Relaxed crystal structures

CsAuUSe3 (Cmcm), relaxed in r2SCAN+rVV10:
{"group": "Cmcm", "cell": {"a": 4.181, "b": 15.807, "c": 10.759}, "sites": [["Cs", "4c", 0, 0.2535, 0.25], ["Au", "4c", 0, 0.5443, 0.25], ["U", "4a", 0, 0, 0], ["Se", "4c", 0, 0.9393, 0.25], ["Se", "8f", 0, 0.3773, 0.5422]]}

CsCuZrSe3 (Cmcm), relaxed in r2SCAN+rVV10:
{"group": "Cmcm", "cell": {"a": 3.903, "b": 15.879, "c": 10.207}, "sites": [["Cs", "4c", 0, 0.2556, 0.25], ["Cu", "4c", 0, 0.5336, 0.25], ["Zr", "4a", 0, 0, 0], ["Se", "4c", 0, 0.9416, 0.25], ["Se", "8f", 0, 0.3856, 0.5514]]}

CsCuUSe3 (Cmcm), relaxed in r2SCAN+rVV10:
{"group": "Cmcm", "cell": {"a": 4.11, "b": 15.734, "c": 10.738}, "sites": [["Cs", "4c", 0, 0.2591, 0.25], ["Cu", "4c", 0, 0.5359, 0.25], ["U", "4a", 0, 0, 0], ["Se", "4c", 0, 0.9456, 0.25], ["Se", "8f", 0, 0.3808, 0.5602]]}

CsAgZrSe3 (Cmcm), relaxed in r2SCAN+rVV10:
{"group": "Cmcm", "cell": {"a": 3.988, "b": 15.854, "c": 10.505}, "sites": [["Cs", "4c", 0, 0.2524, 0.25], ["Ag", "4c", 0, 0.5452, 0.25], ["Zr", "4a", 0, 0, 0], ["Se", "4c", 0, 0.9394, 0.25], ["Se", "8f", 0, 0.3829, 0.5323]]}

CsYZnSe3 (Cmcm), relaxed in r2SCAN+rVV10:
{"group": "Cmcm", "cell": {"a": 4.128, "b": 15.787, "c": 10.909}, "sites": [["Cs", "4c", 0, 0.2588, 0.25], ["Zn", "4c", 0, 0.5407, 0.25], ["Y", "4a", 0, 0, 0], ["Se", "4c", 0, 0.9459, 0.25], ["Se", "8f", 0, 0.3808, 0.5587]]}

CsCuZrTeSe2 (Cmcm), relaxed in r2SCAN+rVV10:
{"group": "Cmcm", "cell": {"a": 3.965, "b": 16.58, "c": 10.605}, "sites": [["Cs", "4c", 0, 0.2368, 0.25], ["Cu", "4c", 0, 0.5281, 0.25], ["Zr", "4a", 0, 0, 0], ["Te", "4c", 0, 0.9274, 0.25], ["Se", "8f", 0, 0.3938, 0.5587]]}

CsMgScSe3 (Cmcm), relaxed in r2SCAN+rVV10:
{"group": "Cmcm", "cell": {"a": 4.078, "b": 15.846, "c": 10.693}, "sites": [["Cs", "4c", 0, 0.2586, 0.25], ["Mg", "4c", 0, 0.539, 0.25], ["Sc", "4a", 0, 0, 0], ["Se", "4c", 0, 0.9449, 0.25], ["Se", "8f", 0, 0.3863, 0.5438]]}

CsZnCrSe3 (Cmcm), relaxed in r2SCAN+rVV10:
{"group": "Cmcm", "cell": {"a": 3.879, "b": 15.748, "c": 10.145}, "sites": [["Cs", "4c", 0, 0.2514, 0.25], ["Zn", "4c", 0, 0.5376, 0.25], ["Cr", "4a", 0, 0, 0], ["Se", "4c", 0, 0.9437, 0.25], ["Se", "8f", 0, 0.3926, 0.5402]]}

CsPdGaSe3 (Cmcm), relaxed in r2SCAN+rVV10:
{"group": "Cmcm", "cell": {"a": 3.778, "b": 16.522, "c": 12.539}, "sites": [["Cs", "4c", 0, 0.2095, 0.25], ["Ga", "4c", 0, 0.476, 0.25], ["Pd", "4a", 0, 0, 0], ["Se", "4c", 0, 0.887, 0.25], ["Se", "8f", 0, 0.4344, 0.5946]]}

CsMgScSe2S (Cmcm), relaxed in r2SCAN+rVV10:
{"group": "Cmcm", "cell": {"a": 4.042, "b": 15.625, "c": 10.468}, "sites": [["Cs", "4c", 0, 0.2637, 0.25], ["Mg", "4c", 0, 0.5368, 0.25], ["Sc", "4a", 0, 0, 0], ["S", "4c", 0, 0.9525, 0.25], ["Se", "8f", 0, 0.3844, 0.5419]]}

CsAuTiSe3 (Cmcm), relaxed in r2SCAN+rVV10:
{"group": "Cmcm", "cell": {"a": 3.796, "b": 16.17, "c": 10.231}, "sites": [["Cs", "4c", 0, 0.2483, 0.25], ["Au", "4c", 0, 0.5509, 0.25], ["Ti", "4a", 0, 0, 0], ["Se", "4c", 0, 0.9396, 0.25], ["Se", "8f", 0, 0.389, 0.5261]]}

CsAuHfSe2S (Cmcm), relaxed in r2SCAN+rVV10:
{"group": "Cmcm", "cell": {"a": 3.91, "b": 15.82, "c": 10.134}, "sites": [["Cs", "4c", 0, 0.2545, 0.25], ["Au", "4c", 0, 0.5474, 0.25], ["Hf", "4a", 0, 0, 0], ["S", "4c", 0, 0.9454, 0.25], ["Se", "8f", 0, 0.3819, 0.5277]]}

CsInCrSe3 (Cmcm), relaxed in r2SCAN+rVV10:
{"group": "Cmcm", "cell": {"a": 3.954, "b": 16.292, "c": 11.532}, "sites": [["Cs", "4c", 0, 0.2345, 0.25], ["In", "4c", 0, 0.514, 0.25], ["Cr", "4a", 0, 0, 0], ["Se", "4c", 0, 0.9127, 0.25], ["Se", "8f", 0, 0.4015, 0.5604]]}

CsNiTaTeSe2 (Cmcm), relaxed in r2SCAN+rVV10:
{"group": "Cmcm", "cell": {"a": 3.691, "b": 17.102, "c": 10.041}, "sites": [["Cs", "4c", 0, 0.2339, 0.25], ["Ni", "4c", 0, 0.5234, 0.25], ["Ta", "4a", 0, 0, 0], ["Te", "4c", 0, 0.9251, 0.25], ["Se", "8f", 0, 0.398, 0.5611]]}

CsPdGaSe3 (Cmcm), relaxed in r2SCAN:
{"group": "Cmcm", "cell": {"a": 3.788, "b": 16.93, "c": 13.05}, "sites": [["Cs", "4c", 0, 0.1964, 0.25], ["Ga", "4c", 0, 0.4597, 0.25], ["Pd", "4a", 0, 0, 0], ["Se", "4c", 0, 0.8733, 0.25], ["Se", "8f", 0, 0.4492, 0.6037]]}

CsAuTiTeSe2 (Cmcm), relaxed in r2SCAN+rVV10:
{"group": "Cmcm", "cell": {"a": 3.812, "b": 16.866, "c": 10.607}, "sites": [["Cs", "4c", 0, 0.2329, 0.25], ["Au", "4c", 0, 0.545, 0.25], ["Ti", "4a", 0, 0, 0], ["Te", "4c", 0, 0.9277, 0.25], ["Se", "8f", 0, 0.3946, 0.5338]]}
